Relaxed structures: P3121 BaZnO2(0001) on R-3m Sb2Te3(0001)

4 cells of BaZnO2(0001) on 7 of Sb2Te3(0001), with [1-210] along [41-50]; the film is strained by −3.4% and −3.4% in the plane and +3.9% along its normal. The learned potential PET-MAD placed the film on the substrate, for up to three pairs of terminations. DFT then relaxed up to 6 Å on each side of the interface, with the rest of the substrate held and the rest of the film rigid, and the same atoms of each slab alone.

The interface (36 Ba, 72 O, 42 Sb, 63 Te and 36 Zn atoms), relaxed in r2SCAN+rVV10:
249
Lattice="-2.141 11.1251 0 -8.5641 -7.4168 0 0 0 64" pbc="T T F"
Te -6.418 -3.708 6.955
Te -8.559 0 6.955
Te -4.277 0 6.955
Te -10.7 3.709 6.955
Te -6.418 3.709 6.955
Te -2.136 3.709 6.955
Te -4.277 7.417 6.955
Sb -8.56 -2.469 8.646
Sb -4.278 -2.469 8.646
Sb -6.419 1.239 8.646
Sb -2.137 1.239 8.646
Sb -8.56 4.948 8.646
Sb -4.278 4.948 8.646
Sb -2.137 8.656 8.646
Te -8.562 -4.942 10.618
Te -6.421 -1.234 10.618
Te -2.139 -1.234 10.618
Te -8.562 2.474 10.618
Te -4.28 2.474 10.618
Te -6.421 6.183 10.618
Te -2.139 6.183 10.618
Sb -6.423 -3.708 12.585
Sb -8.564 0 12.585
Sb -4.282 0 12.585
Sb 0 0 12.585
Sb -6.423 3.708 12.585
Sb -2.141 3.708 12.585
Sb -4.282 7.417 12.585
Te -8.564 -2.472 14.287
Te -4.282 -2.472 14.287
Te -6.423 1.236 14.287
Te -2.141 1.236 14.287
Te -8.564 4.944 14.287
Te -4.282 4.944 14.287
Te -2.141 8.653 14.287
Te -8.564 -4.945 17.315
Te -6.423 -1.236 17.315
Te -2.141 -1.236 17.315
Te -8.564 2.472 17.315
Te -4.282 2.472 17.315
Te -6.423 6.181 17.315
Te -2.141 6.181 17.315
Sb -6.423 -3.708 19.017
Sb -8.564 0 19.017
Sb -4.282 0 19.017
Sb 0 0 19.017
Sb -6.423 3.708 19.017
Sb -2.141 3.708 19.017
Sb -4.282 7.417 19.017
Te -8.564 -2.472 20.991
Te -4.282 -2.472 20.991
Te -6.423 1.236 20.991
Te -2.141 1.236 20.991
Te -8.564 4.944 20.991
Te -4.282 4.944 20.991
Te -2.141 8.653 20.991
Sb -8.564 -4.945 22.964
Sb -6.423 -1.236 22.964
Sb -2.141 -1.236 22.964
Sb -8.564 2.472 22.964
Sb -4.282 2.472 22.964
Sb -6.423 6.181 22.964
Sb -2.141 6.181 22.964
Te -6.423 -3.708 24.666
Te -8.564 0 24.666
Te -4.282 0 24.666
Te 0 0 24.666
Te -6.423 3.708 24.666
Te -2.141 3.708 24.666
Te -4.282 7.417 24.666
Te -8.564 -2.472 27.694
Te -4.282 -2.472 27.694
Te -6.423 1.236 27.694
Te -2.141 1.236 27.694
Te -8.564 4.944 27.694
Te -4.282 4.944 27.694
Te -2.141 8.653 27.694
Sb -8.564 -4.945 29.395
Sb -6.423 -1.236 29.395
Sb -2.141 -1.236 29.395
Sb -8.564 2.472 29.395
Sb -4.282 2.472 29.395
Sb -6.423 6.181 29.395
Sb -2.141 6.181 29.395
Te -8.551 0.046 31.291
Te -4.275 0.004 31.347
Te -2.11 3.715 31.345
Te -6.442 -3.696 31.363
Te -10.694 3.703 31.38
Te -4.256 7.365 31.397
Te -6.397 3.717 31.494
Sb -2.222 8.698 33.175
Sb -8.414 -2.774 33.3
Sb -4.188 -2.478 33.321
Sb -6.343 1.404 33.313
Sb -8.712 5.001 33.426
Sb -2.287 1.353 33.469
Sb -4.203 4.862 33.465
Te -6.359 -1.417 35.022
Te -2.197 -1.198 34.984
Te -8.605 2.472 34.956
Te -6.388 6.188 34.989
Te -2.125 6.227 35.154
Te -8.662 -5.137 35.285
Te -4.524 2.606 35.433
O -0.619 0.792 36.65
O -5.709 3.061 37.027
Zn -6.76 -2.494 37.31
Zn -3.502 6.764 37.267
Zn -7.568 3.093 37.384
Zn -2.246 1.152 37.49
O -3.817 8.295 38.222
O -2.715 2.74 38.308
O -8.166 4.582 38.32
O -7.116 -1.013 38.358
Ba -2.059 10.167 38.393
Ba -5.4 0.872 38.492
Ba -1.139 4.643 38.477
Ba -6.453 6.375 38.527
O -7.214 -3.786 38.574
O -3.972 5.512 38.626
O -3.031 -0.077 38.717
O -8.24 1.799 38.693
Zn -7.174 -5.473 39.447
Zn -3.964 3.773 39.396
Zn -2.793 -1.783 39.474
Zn -8.205 0.12 39.534
O -8.318 -6.585 40.444
O -3.995 -2.921 40.413
O -9.372 -1.039 40.454
O -5.085 2.689 40.459
Ba -6.51 -2.286 40.738
Ba -3.3 6.989 40.748
Ba -2.243 1.454 40.77
Ba -7.586 3.307 40.763
O -2.503 4.047 40.932
O -7.866 5.905 40.943
O -6.771 0.286 41.001
O -3.561 9.557 40.976
Zn -5.452 1.301 41.879
Zn -1.177 4.991 41.881
Zn -6.524 6.86 41.875
Zn -2.241 10.566 41.863
O -8.141 -2.864 42.779
O -3.859 0.844 42.779
O -9.212 2.698 42.779
O -4.93 6.407 42.779
Ba -7.404 -5.325 43.038
Ba -3.122 -1.616 43.038
Ba -8.474 0.238 43.038
Ba -4.192 3.946 43.038
O -5.219 -3.12 43.293
O -0.937 0.588 43.293
O -6.29 2.442 43.293
O -2.008 6.151 43.293
Zn -6.748 -2.469 44.189
Zn -2.466 1.239 44.189
Zn -7.818 3.093 44.189
Zn -3.536 6.801 44.189
O -7.128 -0.861 45.104
O -2.846 2.848 45.104
O -8.199 4.702 45.104
O -3.917 8.41 45.104
Ba -5.369 1.008 45.359
Ba -1.087 4.717 45.359
Ba -6.44 6.571 45.359
Ba -2.158 10.279 45.359
O -7.294 -3.765 45.613
O -3.012 -0.057 45.613
O -8.364 1.797 45.613
O -4.082 5.506 45.613
Zn -7.099 -5.415 46.509
Zn -2.817 -1.707 46.509
Zn -8.17 0.147 46.509
Zn -3.888 3.856 46.509
O -8.302 -6.553 47.42
O -4.019 -2.845 47.42
O -9.372 -0.991 47.42
O -5.09 2.718 47.42
Ba -6.519 -2.252 47.681
Ba -2.237 1.456 47.681
Ba -7.589 3.31 47.681
Ba -3.307 7.019 47.681
O -6.777 0.32 47.939
O -2.495 4.029 47.939
O -7.847 5.883 47.939
O -3.565 9.591 47.939
Zn -5.446 1.316 48.833
Zn -1.164 5.024 48.833
Zn -6.517 6.878 48.833
Zn -2.235 10.586 48.833
O -8.141 -2.864 49.742
O -3.859 0.844 49.742
O -9.212 2.698 49.742
O -4.93 6.407 49.742
Ba -7.404 -5.325 50.002
Ba -3.122 -1.616 50.002
Ba -8.474 0.238 50.002
Ba -4.192 3.946 50.002
O -5.219 -3.12 50.256
O -0.937 0.588 50.256
O -6.29 2.442 50.256
O -2.008 6.151 50.256
Zn -6.748 -2.469 51.152
Zn -2.466 1.239 51.152
Zn -7.818 3.093 51.152
Zn -3.536 6.801 51.152
O -2.815 2.854 52.029
O -8.167 4.709 52.029
O -7.217 -0.927 52.152
Ba -5.366 0.86 52.166
O -4.006 8.344 52.152
Ba -2.154 10.131 52.166
Ba -1.127 4.775 52.367
Ba -6.48 6.629 52.367
O -7.41 -3.844 52.458
O -4.199 5.427 52.458
O -2.949 -0.081 52.598
O -8.301 1.773 52.598
Zn -7.23 -5.483 53.385
Zn -4.018 3.788 53.385
Zn -2.77 -1.683 53.588
Zn -8.122 0.172 53.588
O -8.322 -6.837 54.153
O -5.11 2.434 54.153
O -4.025 -2.777 54.507
O -9.378 -0.923 54.507
Ba -2.067 1.629 54.582
Ba -7.419 3.483 54.582
Ba -6.695 -2.466 54.714
Ba -3.484 6.805 54.714
O -2.707 4.133 54.784
O -8.059 5.987 54.784
O -6.886 0.281 55.218
O -3.674 9.552 55.218
Zn -5.246 1.066 55.514
Zn -2.035 10.337 55.514
Zn -1.223 4.94 55.781
Zn -6.576 6.795 55.781
O -8.595 -3.892 55.932
O -5.383 5.379 55.932
O -3.768 0.952 56.575
O -9.12 2.806 56.575
Ba -3.517 -1.547 56.91
Ba -8.87 0.308 56.91
Ba -7.059 -5.258 57.074
O -5.394 -3.268 57.063
Ba -3.847 4.013 57.074
O -2.183 6.003 57.063

The strained slab of P3121 BaZnO2(0001) alone (36 Ba, 72 O and 36 Zn atoms), relaxed in r2SCAN+rVV10:
144
Lattice="-2.141 11.1251 0 -8.5641 -7.4168 0 0 0 33.6" pbc="T T F"
O -7.545 -0.26 7.079
O -3.652 3.14 7.077
O -9.004 4.995 7.074
O -4.332 9.01 7.079
Zn -7.15 -1.926 7.276
Zn -2.632 1.64 7.29
Zn -7.983 3.497 7.29
Zn -3.937 7.345 7.276
Ba -5.619 1.36 7.816
Ba -2.405 10.63 7.815
O -0.959 2.134 7.907
O -6.312 3.991 7.91
Ba -1.536 4.597 7.869
Ba -6.888 6.453 7.869
O -7.073 -3.423 8.175
O -3.86 5.848 8.174
O -3.361 0.222 8.319
O -8.71 2.078 8.319
Zn -7.697 -5.265 8.629
Zn -4.485 4.007 8.631
Zn -2.983 -1.538 8.912
Zn -8.337 0.317 8.913
O -3.928 -2.864 9.855
O -9.282 -1.008 9.855
O -8.128 -6.467 10.083
O -4.917 2.804 10.085
O -6.766 0.407 10.262
Ba -2.201 1.627 10.346
Ba -7.554 3.482 10.346
O -2.47 4.166 10.311
O -7.824 6.021 10.311
O -3.554 9.678 10.262
Ba -6.42 -2.172 10.389
Ba -3.209 7.099 10.389
Zn -5.427 1.326 11.268
Zn -1.114 4.997 11.268
Zn -6.467 6.85 11.269
Zn -2.215 10.597 11.267
O -8.13 -2.861 12.234
O -3.848 0.848 12.234
O -9.2 2.702 12.234
O -4.918 6.41 12.234
Ba -7.393 -5.321 12.493
Ba -3.11 -1.613 12.493
Ba -8.463 0.241 12.493
Ba -4.181 3.95 12.493
O -5.208 -3.116 12.748
O -0.926 0.592 12.748
O -6.278 2.446 12.748
O -1.996 6.155 12.748
Zn -6.736 -2.466 13.644
Zn -2.454 1.243 13.644
Zn -7.807 3.097 13.644
Zn -3.525 6.805 13.644
O -7.117 -0.857 14.559
O -2.835 2.851 14.559
O -8.188 4.706 14.559
O -3.905 8.414 14.559
Ba -5.358 1.012 14.814
Ba -1.076 4.72 14.814
Ba -6.428 6.575 14.814
Ba -2.146 10.283 14.814
O -7.282 -3.762 15.068
O -3 -0.053 15.068
O -8.353 1.801 15.068
O -4.071 5.509 15.068
Zn -7.088 -5.411 15.964
Zn -2.806 -1.703 15.964
Zn -8.158 0.151 15.964
Zn -3.876 3.859 15.964
O -8.29 -6.55 16.875
O -4.008 -2.841 16.875
O -9.361 -0.987 16.875
O -5.079 2.721 16.875
Ba -6.508 -2.249 17.136
Ba -2.225 1.46 17.136
Ba -7.578 3.314 17.136
Ba -3.296 7.022 17.136
O -6.765 0.324 17.394
O -2.483 4.032 17.394
O -7.836 5.887 17.394
O -3.554 9.595 17.394
Zn -5.435 1.319 18.288
Zn -1.153 5.028 18.288
Zn -6.505 6.882 18.288
Zn -2.223 10.59 18.288
O -8.13 -2.861 19.197
O -3.848 0.848 19.197
O -9.2 2.702 19.197
O -4.918 6.41 19.197
Ba -7.393 -5.321 19.456
Ba -3.11 -1.613 19.456
Ba -8.463 0.241 19.456
Ba -4.181 3.95 19.456
O -5.208 -3.116 19.711
O -0.926 0.592 19.711
O -6.278 2.446 19.711
O -1.996 6.155 19.711
Zn -6.736 -2.466 20.607
Zn -2.454 1.243 20.607
Zn -7.807 3.097 20.607
Zn -3.525 6.805 20.607
O -2.803 2.858 21.484
O -8.156 4.712 21.484
O -7.206 -0.923 21.607
Ba -5.354 0.864 21.621
O -3.994 8.348 21.607
Ba -2.143 10.135 21.621
Ba -1.116 4.779 21.821
Ba -6.468 6.633 21.821
O -7.399 -3.84 21.913
O -4.187 5.431 21.913
O -2.937 -0.077 22.053
O -8.29 1.777 22.053
Zn -7.218 -5.479 22.84
Zn -4.007 3.792 22.84
Zn -2.758 -1.679 23.042
Zn -8.111 0.175 23.042
O -8.31 -6.833 23.608
O -5.099 2.437 23.608
O -4.014 -2.774 23.961
O -9.366 -0.919 23.961
Ba -2.055 1.632 24.037
Ba -7.408 3.486 24.037
Ba -6.684 -2.462 24.169
O -2.696 4.137 24.238
O -8.048 5.991 24.238
Ba -3.472 6.809 24.169
O -6.875 0.284 24.673
O -3.663 9.555 24.673
Zn -5.235 1.07 24.969
Zn -2.023 10.341 24.969
Zn -1.212 4.944 25.235
Zn -6.564 6.798 25.235
O -8.583 -3.888 25.387
O -5.372 5.383 25.387
O -3.756 0.956 26.03
O -9.109 2.81 26.03
Ba -3.506 -1.543 26.365
Ba -8.858 0.311 26.365
Ba -7.047 -5.254 26.528
O -5.383 -3.265 26.517
Ba -3.836 4.017 26.528
O -2.171 6.006 26.517

The interface (36 Ba, 72 O, 42 Sb, 63 Te and 36 Zn atoms), relaxed in r2SCAN+rVV10:
249
Lattice="-2.141 11.1251 0 -8.5641 -7.4168 0 0 0 64.8" pbc="T T F"
Te -6.418 -3.708 6.549
Te -8.559 0 6.549
Te -4.277 0 6.549
Te -10.7 3.709 6.549
Te -6.418 3.709 6.549
Te -2.136 3.709 6.549
Te -4.277 7.417 6.549
Sb -8.56 -2.469 8.24
Sb -4.278 -2.469 8.24
Sb -6.419 1.239 8.24
Sb -2.137 1.239 8.24
Sb -8.56 4.948 8.24
Sb -4.278 4.948 8.24
Sb -2.137 8.656 8.24
Te -8.562 -4.942 10.213
Te -6.421 -1.234 10.213
Te -2.139 -1.234 10.213
Te -8.562 2.474 10.213
Te -4.28 2.474 10.213
Te -6.421 6.183 10.213
Te -2.139 6.183 10.213
Sb -6.423 -3.708 12.18
Sb -8.564 0 12.18
Sb -4.282 0 12.18
Sb 0 0 12.18
Sb -6.423 3.708 12.18
Sb -2.141 3.708 12.18
Sb -4.282 7.417 12.18
Te -8.564 -2.472 13.881
Te -4.282 -2.472 13.881
Te -6.423 1.236 13.881
Te -2.141 1.236 13.881
Te -8.564 4.944 13.881
Te -4.282 4.944 13.881
Te -2.141 8.653 13.881
Te -8.564 -4.945 16.91
Te -6.423 -1.236 16.91
Te -2.141 -1.236 16.91
Te -8.564 2.472 16.91
Te -4.282 2.472 16.91
Te -6.423 6.181 16.91
Te -2.141 6.181 16.91
Sb -6.423 -3.708 18.611
Sb -8.564 0 18.611
Sb -4.282 0 18.611
Sb 0 0 18.611
Sb -6.423 3.708 18.611
Sb -2.141 3.708 18.611
Sb -4.282 7.417 18.611
Te -8.564 -2.472 20.585
Te -4.282 -2.472 20.585
Te -6.423 1.236 20.585
Te -2.141 1.236 20.585
Te -8.564 4.944 20.585
Te -4.282 4.944 20.585
Te -2.141 8.653 20.585
Sb -8.564 -4.945 22.559
Sb -6.423 -1.236 22.559
Sb -2.141 -1.236 22.559
Sb -8.564 2.472 22.559
Sb -4.282 2.472 22.559
Sb -6.423 6.181 22.559
Sb -2.141 6.181 22.559
Te -6.423 -3.708 24.26
Te -8.564 0 24.26
Te -4.282 0 24.26
Te 0 0 24.26
Te -6.423 3.708 24.26
Te -2.141 3.708 24.26
Te -4.282 7.417 24.26
Te -8.564 -2.472 27.289
Te -4.282 -2.472 27.289
Te -6.423 1.236 27.289
Te -2.141 1.236 27.289
Te -8.564 4.944 27.289
Te -4.282 4.944 27.289
Te -2.141 8.653 27.289
Sb -8.564 -4.945 28.99
Sb -6.423 -1.236 28.99
Sb -2.141 -1.236 28.99
Sb -8.564 2.472 28.99
Sb -4.282 2.472 28.99
Sb -6.423 6.181 28.99
Sb -2.141 6.181 28.99
Te -6.441 -3.693 30.967
Te -8.573 -0.004 30.986
Te -4.258 -0.014 30.963
Te -10.687 3.686 30.982
Te -6.422 3.719 30.951
Te -2.175 3.691 30.954
Te -4.279 7.415 30.998
Sb -6.358 1.234 32.858
Sb -8.535 5.015 32.943
Sb -2.098 8.574 32.926
Sb -8.721 -2.516 32.972
Sb -4.311 -2.513 32.959
Sb -2.127 1.277 32.977
Sb -4.235 5.044 33.042
Te -6.542 -1.279 34.532
Te -8.45 2.5 34.539
Te -2.173 -1.233 34.622
Te -8.562 -4.948 34.694
Te -4.253 2.486 34.65
Te -6.406 6.218 34.722
Te -2.122 6.128 34.909
Ba -4.688 -0.202 37.279
Ba -1.848 9.161 37.334
O -1.596 6.493 37.416
O -4.624 -2.756 37.592
O -0.201 0.346 37.842
O -5.577 1.974 37.901
Zn -6.121 -2.948 38.535
Zn -2.986 6.307 38.535
Zn -7.064 2.561 38.721
Zn -1.656 0.841 38.775
O -8.719 1.894 39.221
O -3.227 0.009 39.343
O -7.511 -3.587 39.483
Ba -8.455 -0.795 39.534
O -4.314 5.659 39.542
Ba -7.182 -6.182 39.609
Ba -4.062 3.064 39.617
Ba -3.112 -2.669 39.671
O -5.954 -1.192 39.742
O -2.714 8.026 39.717
O -1.634 2.29 40.047
O -6.926 4.039 40.008
Zn -4.747 -0.096 40.691
Zn -10.098 1.747 40.694
Zn -9.008 -3.878 40.776
Zn -5.835 5.354 40.8
O -9.252 -2.202 41.643
O -10.254 3.379 41.641
O -4.897 1.51 41.677
O -6.1 7.004 41.702
Ba -6.24 -2.906 41.924
Ba -3.013 6.327 41.934
Ba -1.955 0.644 42.03
Ba -7.295 2.487 42.043
O -3.801 -1.201 42.134
O -9.149 0.675 42.126
O -7.966 -4.806 42.236
O -4.76 4.456 42.248
Zn -7.579 -6.444 43.074
Zn -3.337 -2.775 43.087
Zn -8.679 -0.907 43.072
Zn -4.365 2.827 43.085
O -7.137 -1.521 43.998
O -2.855 2.187 43.998
O -8.207 4.041 43.998
O -3.925 7.75 43.998
Ba -5.035 -0.044 44.257
Ba -0.753 3.665 44.257
Ba -6.106 5.519 44.257
Ba -1.824 9.227 44.257
O -4.683 -3.128 44.512
O -0.401 0.581 44.512
O -5.753 2.435 44.512
O -1.471 6.143 44.512
Zn -6.286 -2.693 45.408
Zn -2.004 1.015 45.408
Zn -7.356 2.869 45.408
Zn -3.074 6.578 45.408
O -7.58 -3.722 46.323
O -3.298 -0.013 46.323
O -8.651 1.841 46.323
O -4.369 5.549 46.323
Ba -7.354 -6.279 46.578
Ba -3.072 -2.57 46.578
Ba -8.425 -0.716 46.578
Ba -4.143 2.992 46.578
O -5.913 -1.337 46.832
O -1.631 2.371 46.832
O -6.984 4.225 46.832
O -2.702 7.933 46.832
Zn -9.022 -3.87 47.728
Zn -4.74 -0.161 47.728
Zn -10.093 1.693 47.728
Zn -5.811 5.401 47.728
O -9.263 -2.232 48.639
O -4.981 1.477 48.639
O -10.333 3.331 48.639
O -6.051 7.039 48.639
Ba -6.24 -3.005 48.9
Ba -1.958 0.703 48.9
Ba -7.311 2.557 48.9
Ba -3.029 6.266 48.9
O -8.034 -4.867 49.158
O -3.752 -1.159 49.158
O -9.105 0.695 49.158
O -4.823 4.404 49.158
Zn -7.605 -6.472 50.052
Zn -3.322 -2.764 50.052
Zn -8.675 -0.91 50.052
Zn -4.393 2.799 50.052
O -7.137 -1.521 50.961
O -2.855 2.187 50.961
O -8.207 4.041 50.961
O -3.925 7.75 50.961
Ba -5.035 -0.044 51.22
Ba -0.753 3.665 51.22
Ba -6.106 5.519 51.22
Ba -1.824 9.227 51.22
O -4.683 -3.128 51.475
O -0.401 0.581 51.475
O -5.753 2.435 51.475
O -1.471 6.143 51.475
Zn -6.286 -2.693 52.371
Zn -2.004 1.015 52.371
Zn -7.356 2.869 52.371
Zn -3.074 6.578 52.371
O -3.269 -0.072 53.216
O -8.621 1.782 53.216
Ba -7.297 -6.17 53.423
O -7.63 -3.596 53.358
Ba -4.085 3.101 53.423
O -4.418 5.675 53.358
Ba -3.111 -2.619 53.544
Ba -8.464 -0.765 53.544
O -5.916 -1.232 53.749
O -2.704 8.039 53.749
O -1.592 2.35 53.799
O -6.945 4.204 53.799
Zn -4.673 -0.108 54.65
Zn -10.025 1.746 54.65
Zn -9.057 -3.89 54.793
Zn -5.846 5.381 54.793
O -4.785 1.6 55.43
O -10.138 3.454 55.43
Ba -6.182 -2.842 55.85
O -9.389 -2.305 55.755
Ba -2.971 6.429 55.85
O -6.178 6.965 55.755
O -3.702 -1.282 55.949
O -9.055 0.572 55.949
Ba -1.855 0.59 55.862
Ba -7.208 2.444 55.862
O -8.006 -4.881 56.208
O -4.794 4.389 56.208
Zn -3.924 2.815 56.676
Zn -9.277 4.669 56.676
Zn -8.39 -0.786 56.915
Zn -5.178 8.485 56.915
O -2.456 2.378 57.608
O -7.808 4.233 57.608
O -7.407 -1.881 57.91
O -4.196 7.39 57.91
Ba -9.046 -3.756 58.203
Ba -5.834 5.515 58.203

The strained slab of P3121 BaZnO2(0001) alone (36 Ba, 72 O and 36 Zn atoms), relaxed in r2SCAN+rVV10:
144
Lattice="-2.141 11.1251 0 -8.5641 -7.4168 0 0 0 34.56" pbc="T T F"
Ba -4.853 -0.215 6.798
Ba -10.207 1.64 6.799
O -4.715 -2.697 7.109
O -1.503 6.574 7.111
O -0.257 0.155 7.402
O -5.611 2.008 7.402
Zn -6.169 -2.948 8.106
Zn -2.956 6.324 8.107
Zn -1.692 0.733 8.319
Zn -7.044 2.586 8.319
O -3.347 0.028 8.789
O -8.7 1.882 8.789
Ba -7.245 -6.221 9.146
O -7.523 -3.623 9.073
Ba -4.034 3.05 9.146
O -4.311 5.648 9.073
Ba -3.145 -2.663 9.176
Ba -8.496 -0.808 9.176
O -5.992 -1.177 9.277
O -2.782 8.095 9.277
O -1.611 2.207 9.579
O -6.963 4.06 9.579
Zn -4.774 -0.095 10.23
Zn -10.127 1.76 10.23
Zn -9.038 -3.917 10.343
Zn -5.826 5.354 10.343
O -9.318 -2.262 11.241
O -4.905 1.521 11.204
O -10.258 3.375 11.204
O -6.107 7.009 11.241
Ba -6.255 -2.924 11.478
Ba -3.043 6.348 11.478
Ba -1.967 0.626 11.599
Ba -7.32 2.481 11.6
O -3.818 -1.201 11.666
O -9.171 0.654 11.666
O -7.979 -4.812 11.8
O -4.767 4.459 11.8
Zn -7.593 -6.446 12.629
Zn -3.356 -2.776 12.627
Zn -8.708 -0.922 12.627
Zn -4.381 2.825 12.629
O -7.156 -1.524 13.548
O -2.874 2.184 13.548
O -8.226 4.038 13.548
O -3.945 7.747 13.548
Ba -5.055 -0.047 13.807
Ba -0.773 3.661 13.807
Ba -6.125 5.516 13.807
Ba -1.843 9.224 13.807
O -4.702 -3.131 14.062
O -0.42 0.578 14.062
O -5.772 2.432 14.062
O -1.49 6.14 14.062
Zn -6.305 -2.697 14.958
Zn -2.023 1.012 14.958
Zn -7.376 2.866 14.958
Zn -3.094 6.574 14.958
O -7.6 -3.725 15.873
O -3.317 -0.017 15.873
O -8.67 1.838 15.873
O -4.388 5.546 15.873
Ba -7.374 -6.282 16.128
Ba -3.092 -2.573 16.128
Ba -8.444 -0.719 16.128
Ba -4.162 2.989 16.128
O -5.933 -1.341 16.382
O -1.651 2.368 16.382
O -7.003 4.222 16.382
O -2.721 7.93 16.382
Zn -9.041 -3.873 17.278
Zn -4.759 -0.165 17.278
Zn -10.112 1.69 17.278
Zn -5.83 5.398 17.278
O -9.282 -2.235 18.189
O -5 1.473 18.189
O -10.353 3.328 18.189
O -6.071 7.036 18.189
Ba -6.26 -3.009 18.45
Ba -1.978 0.7 18.45
Ba -7.33 2.554 18.45
Ba -3.048 6.262 18.45
O -8.054 -4.871 18.708
O -3.772 -1.162 18.708
O -9.124 0.692 18.708
O -4.842 4.4 18.708
Zn -7.624 -6.476 19.602
Zn -3.342 -2.767 19.602
Zn -8.694 -0.913 19.602
Zn -4.412 2.795 19.602
O -7.156 -1.524 20.511
O -2.874 2.184 20.511
O -8.226 4.038 20.511
O -3.945 7.747 20.511
Ba -5.055 -0.047 20.77
Ba -0.773 3.661 20.77
Ba -6.125 5.516 20.77
Ba -1.843 9.224 20.77
O -4.702 -3.131 21.025
O -0.42 0.578 21.025
O -5.772 2.432 21.025
O -1.49 6.14 21.025
Zn -6.305 -2.697 21.921
Zn -2.023 1.012 21.921
Zn -7.376 2.866 21.921
Zn -3.094 6.574 21.921
O -3.288 -0.075 22.767
O -8.64 1.779 22.767
O -7.649 -3.599 22.909
O -4.438 5.672 22.909
Ba -7.316 -6.173 22.973
Ba -4.105 3.097 22.973
Ba -3.131 -2.622 23.094
Ba -8.484 -0.768 23.094
O -5.935 -1.235 23.299
O -1.612 2.347 23.349
O -6.964 4.201 23.349
O -2.724 8.036 23.299
Zn -4.692 -0.112 24.2
Zn -10.045 1.743 24.2
Zn -9.077 -3.894 24.343
Zn -5.865 5.377 24.343
O -4.804 1.597 24.98
O -10.157 3.451 24.98
O -9.409 -2.309 25.305
O -6.197 6.962 25.305
Ba -6.202 -2.845 25.4
Ba -1.875 0.587 25.412
Ba -7.228 2.441 25.412
Ba -2.99 6.426 25.4
O -3.721 -1.285 25.499
O -9.074 0.569 25.499
O -8.025 -4.885 25.758
O -4.814 4.386 25.758
Zn -3.944 2.812 26.226
Zn -9.296 4.666 26.226
Zn -3.057 -2.643 26.465
Zn -8.409 -0.789 26.465
O -2.475 2.375 27.159
O -7.828 4.229 27.159
O -7.427 -1.884 27.46
O -4.215 7.387 27.46
Ba -9.065 -3.759 27.754
Ba -5.854 5.512 27.754
